Relaxed structures: Im-3m K(110) on P4mm PbTiO3(100)

3 cells of K(110) on 4 of PbTiO3(100), with [1-10] along [010]; the film is strained by +3.9% and +3.9% in the plane and −2.7% along its normal. The learned potential PET-MAD placed the film on the substrate, for up to three pairs of terminations. DFT then relaxed up to 6 Å on each side of the interface, with the rest of the substrate held and the rest of the film rigid, and the same atoms of each slab alone.

The interface (K12O60Pb20Ti20), relaxed in r2SCAN+rVV10:
112
Lattice="-7.7907 0 0 -3.8953 -8.2659 0 0 0 44.8" pbc="T T F"
O -9.741 -5.685 7.16
O -5.845 -5.685 7.16
Pb -7.781 -4.306 7.171
Pb -3.886 -4.306 7.171
O -5.845 -1.552 7.16
O -1.95 -1.552 7.16
Pb -7.781 -0.173 7.171
Pb -3.886 -0.173 7.171
O -9.745 -7.827 9.02
O -5.849 -7.827 9.02
Ti -9.735 -6.052 9.007
Ti -5.839 -6.052 9.007
O -7.793 -5.687 9.039
O -3.898 -5.687 9.039
O -5.849 -3.694 9.02
O -1.954 -3.694 9.02
Ti -5.839 -1.919 9.007
Ti -1.944 -1.919 9.007
O -7.793 -1.554 9.039
O -3.898 -1.554 9.039
O -9.742 -5.707 11.011
O -5.847 -5.707 11.011
Pb -7.783 -4.147 11.035
Pb -3.888 -4.147 11.035
O -5.847 -1.575 11.011
O -1.951 -1.575 11.011
Pb -7.783 -0.015 11.035
Pb -3.887 -0.015 11.035
O -9.738 -7.822 12.945
O -5.843 -7.822 12.945
Ti -9.738 -6.035 12.945
Ti -5.843 -6.035 12.945
O -7.791 -5.723 12.945
O -3.895 -5.723 12.945
O -5.843 -3.69 12.945
O -1.948 -3.69 12.945
Ti -5.843 -1.902 12.945
Ti -1.948 -1.902 12.945
O -7.791 -1.59 12.945
O -3.895 -1.59 12.945
Pb -7.791 -8.25 14.893
Pb -3.895 -8.25 14.893
O -9.738 -5.723 14.893
O -5.843 -5.723 14.893
Pb -7.791 -4.117 14.893
Pb -3.895 -4.117 14.893
O -5.843 -1.59 14.893
O -1.948 -1.59 14.893
O -9.738 -7.822 16.841
O -5.843 -7.822 16.841
Ti -9.738 -6.035 16.841
Ti -5.843 -6.035 16.841
O -7.791 -5.723 16.841
O -3.895 -5.723 16.841
O -5.843 -3.69 16.841
O -1.948 -3.69 16.841
Ti -5.843 -1.902 16.841
Ti -1.948 -1.902 16.841
O -7.791 -1.59 16.841
O -3.895 -1.59 16.841
Pb -7.791 -8.25 18.788
Pb -3.895 -8.25 18.788
O -9.738 -5.723 18.788
O -5.843 -5.723 18.788
Pb -7.791 -4.117 18.788
Pb -3.895 -4.117 18.788
O -5.843 -1.59 18.788
O -1.948 -1.59 18.788
Ti -9.743 -6.025 20.703
Ti -5.839 -6.028 20.705
Ti -5.863 -1.859 20.71
Ti -1.938 -1.859 20.711
O -9.708 -7.818 20.798
O -5.871 -7.819 20.794
O -7.791 -5.68 20.761
O -3.896 -5.702 20.799
O -5.843 -3.672 20.796
O -1.946 -3.671 20.792
O -7.789 -1.604 20.795
O -3.894 -1.56 20.762
Pb -7.791 -3.988 22.549
Pb -7.797 -8.166 22.595
Pb -3.901 -4.054 22.632
O -9.677 -5.687 22.716
O -5.905 -5.698 22.72
O -5.778 -1.643 22.741
O -2.012 -1.643 22.744
Pb -3.894 -8.142 22.993
Ti -9.718 -5.969 24.522
Ti -5.873 -5.979 24.53
Ti -5.817 -1.858 24.549
O -9.724 -7.764 24.643
Ti -1.98 -1.851 24.552
O -5.862 -7.771 24.666
O -3.895 -5.73 24.695
O -5.843 -3.631 24.828
O -1.948 -3.626 24.833
O -7.789 -1.581 24.758
O -7.793 -5.739 24.944
O -3.898 -1.613 24.949
K -7.837 -7.869 26.623
K -3.891 -3.888 26.614
K -7.785 -3.652 26.622
K -4.876 -7.886 29.998
K -8.898 -5.186 30.569
K -5.021 -2.329 30.554
K -9.094 -7.891 34.03
K -5.198 -5.136 34.03
K -1.303 -2.381 34.03
K -5.197 -7.893 37.673
K -9.092 -5.138 37.673
K -5.197 -2.382 37.673

The strained slab of Im-3m K(110) alone (K12), relaxed in r2SCAN+rVV10:
12
Lattice="-7.7907 0 0 -3.8953 -8.2659 0 0 0 24" pbc="T T F"
K -8.83 -7.882 6.558
K -4.932 -5.127 6.558
K -8.826 -2.376 6.555
K -5.257 -7.889 10.185
K -9.151 -5.129 10.185
K -5.251 -2.373 10.185
K -9.135 -7.892 13.802
K -5.24 -5.137 13.802
K -1.345 -2.382 13.802
K -5.239 -7.894 17.445
K -9.134 -5.138 17.445
K -5.239 -2.383 17.445

The interface (K12O60Pb20Ti20), relaxed in r2SCAN+rVV10:
112
Lattice="-7.7907 0 0 -3.8953 -8.2659 0 0 0 44.8" pbc="T T F"
O -7.788 -5.756 6.891
O -3.892 -5.756 6.891
O -7.788 -1.623 6.891
O -3.892 -1.623 6.891
O -9.738 -7.798 7.001
O -5.842 -7.798 7.001
O -5.842 -3.665 7.001
O -1.947 -3.665 7.001
Ti -9.741 -6.03 7.08
Ti -5.845 -6.03 7.08
Ti -5.845 -1.897 7.08
Ti -1.95 -1.897 7.08
Pb -7.791 -8.19 8.745
Pb -3.896 -8.19 8.745
Pb -7.791 -4.057 8.745
Pb -3.896 -4.057 8.745
O -9.738 -5.753 8.89
O -5.843 -5.753 8.89
O -5.843 -1.621 8.89
O -1.948 -1.621 8.89
O -9.74 -7.804 10.855
O -5.845 -7.804 10.855
Ti -9.745 -6.039 10.875
Ti -5.849 -6.039 10.875
O -7.79 -5.717 10.852
O -3.894 -5.717 10.852
O -5.845 -3.671 10.855
O -1.949 -3.671 10.855
Ti -5.849 -1.906 10.875
Ti -1.954 -1.906 10.875
O -7.79 -1.584 10.852
O -3.894 -1.584 10.852
Pb -7.791 -8.25 12.789
Pb -3.895 -8.25 12.789
O -9.738 -5.723 12.789
O -5.843 -5.723 12.789
Pb -7.791 -4.117 12.789
Pb -3.895 -4.117 12.789
O -5.843 -1.59 12.789
O -1.948 -1.59 12.789
O -9.738 -7.822 14.736
O -5.843 -7.822 14.736
Ti -9.738 -6.035 14.736
Ti -5.843 -6.035 14.736
O -7.791 -5.723 14.736
O -3.895 -5.723 14.736
O -5.843 -3.69 14.736
O -1.948 -3.69 14.736
Ti -5.843 -1.902 14.736
Ti -1.948 -1.902 14.736
O -7.791 -1.59 14.736
O -3.895 -1.59 14.736
Pb -7.791 -8.25 16.684
Pb -3.895 -8.25 16.684
O -9.738 -5.723 16.684
O -5.843 -5.723 16.684
Pb -7.791 -4.117 16.684
Pb -3.895 -4.117 16.684
O -5.843 -1.59 16.684
O -1.948 -1.59 16.684
O -9.738 -7.822 18.632
O -5.843 -7.822 18.632
Ti -9.738 -6.035 18.632
Ti -5.843 -6.035 18.632
O -7.791 -5.723 18.632
O -3.895 -5.723 18.632
O -5.843 -3.69 18.632
O -1.948 -3.69 18.632
Ti -5.843 -1.902 18.632
Ti -1.948 -1.902 18.632
O -7.791 -1.59 18.632
O -3.895 -1.59 18.632
Pb -7.777 -4.126 20.513
Pb -3.91 -4.125 20.511
Pb -3.886 -0.005 20.517
Pb -0.009 -0.005 20.517
O -9.738 -5.708 20.585
O -5.844 -5.697 20.575
O -5.844 -1.573 20.583
O -1.948 -1.578 20.593
Ti -9.739 -6.04 22.528
O -7.803 -5.685 22.541
O -3.886 -5.685 22.538
O -5.843 -3.681 22.536
O -9.741 -7.822 22.577
O -5.843 -7.813 22.576
Ti -5.843 -6.019 22.572
O -1.951 -3.671 22.62
Ti -5.843 -1.904 22.562
Ti -1.949 -1.876 22.582
O -7.793 -1.548 22.562
O -3.896 -1.548 22.561
Pb -3.855 -4.239 24.339
Pb -7.773 -0.064 24.344
Pb -3.918 -0.062 24.347
O -5.844 -5.626 24.409
Pb -7.836 -4.251 24.352
O -9.742 -5.692 24.453
O -5.843 -1.552 24.458
O -1.95 -1.497 24.471
K -5.838 -2.735 26.847
K -9.801 -6.268 27.028
K -1.942 -1.375 27.12
K -6.218 -6.208 30.274
K -6.254 -0.752 30.647
K -2.37 -3.588 30.698
K -10.158 -6.285 34.068
K -6.263 -3.53 34.068
K -2.367 -0.775 34.068
K -6.261 -6.287 37.711
K -2.366 -3.531 37.711
K -6.261 -0.776 37.711
